Relaxed point defects in CoNbO4 (C2/m)

Each is one defect in a periodic cell, named by the atoms that it adds and removes. Nearby atoms may have rearranged, and its site needn't be the most stable one. Unless it was free, the lattice is the bulk crystal's, which may come from another functional.

One O vacancy (Co16Nb16O63), relaxed in r2SCAN:
95
Lattice="1.9757 7.5887 -6.1366 1.9757 -7.5887 -6.1366 -6.1491 0 -18.4112" pbc="T T T"
O -2.201 0 -28.404
O -1.825 -1.835 -26.405
O -1.825 1.835 -26.405
Nb -2.457 0 -26.154
O -2.468 -3.776 -24.391
O -2.52 0 -24.371
O -2.468 3.776 -24.391
O -0.448 0 -22.673
Co -2.339 -3.801 -22.542
Co -2.353 0 -22.533
Co -2.339 3.801 -22.542
O -4.188 -3.819 -22.33
O -2.031 -1.9 -22.335
O -4.198 0 -22.33
O -2.031 1.9 -22.335
O -4.188 3.819 -22.33
O -2.256 -3.798 -20.637
O -0.089 -1.909 -20.633
O -2.258 0 -20.627
O -0.089 1.909 -20.633
O -2.256 3.798 -20.637
Co -1.913 -5.729 -20.449
Co -1.94 -1.903 -20.427
Co -1.94 1.903 -20.427
Co -1.913 5.729 -20.449
O -3.851 -1.909 -20.266
O -3.851 1.909 -20.266
Nb -4.337 -3.818 -20.034
Nb -4.357 0 -20.02
Nb -4.337 3.818 -20.034
O -1.779 -5.761 -18.593
O -1.794 -1.9 -18.584
O -1.794 1.9 -18.584
O -1.779 5.761 -18.593
O -4.487 0 -18.243
Nb -1.893 -5.7 -16.813
Nb -1.877 -1.899 -16.802
Nb -1.877 1.899 -16.802
Nb -1.893 5.7 -16.813
O -2.409 -3.796 -16.568
O -2.395 0 -16.563
O -2.409 3.796 -16.568
Co -4.291 0 -16.383
O -3.989 -1.872 -16.183
O -0.118 -1.9 -16.193
O 2.042 0 -16.189
O -3.989 1.872 -16.183
O -0.118 1.9 -16.193
O -2.044 -1.86 -14.507
O 1.829 -1.899 -14.493
O -2.044 1.86 -14.507
O 1.829 1.899 -14.493
Co 2.147 0 -14.283
O 0.233 -3.791 -14.134
O 0.25 0 -14.123
O 0.233 3.791 -14.134
Nb -0.308 -5.685 -13.892
Nb -0.287 -1.893 -13.893
Nb -0.287 1.893 -13.893
Nb -0.308 5.685 -13.892
O 2.31 0 -12.433
O -0.392 -5.686 -12.109
O -0.394 -1.896 -12.112
O -0.394 1.896 -12.112
O -0.392 5.686 -12.109
Nb 2.175 -3.789 -10.661
Nb 2.192 0 -10.655
Nb 2.175 3.789 -10.661
O 1.649 -1.888 -10.42
O 1.649 1.888 -10.42
Co -0.246 -5.688 -10.264
Co -0.259 -1.894 -10.267
Co -0.259 1.894 -10.267
Co -0.246 5.688 -10.264
O 0.068 -3.791 -10.056
O -2.111 -1.899 -10.058
O 0.058 0 -10.062
O -2.111 1.899 -10.058
O 0.068 3.791 -10.056
O 2.021 -3.767 -8.359
O -0.173 -1.894 -8.36
O -0.173 1.894 -8.36
O 2.021 3.767 -8.359
O 1.958 0 -8.346
Co 0.121 0 -8.15
Co 0.164 -3.789 -8.15
Co 0.164 3.789 -8.15
O -1.776 0 -8.004
O 0.302 -3.795 -6.305
O 0.266 0 -6.306
O 0.302 3.795 -6.305
Nb 0.193 0 -4.522
O -0.316 -1.903 -4.279
O -0.316 1.903 -4.279
O 0.039 0 -2.234
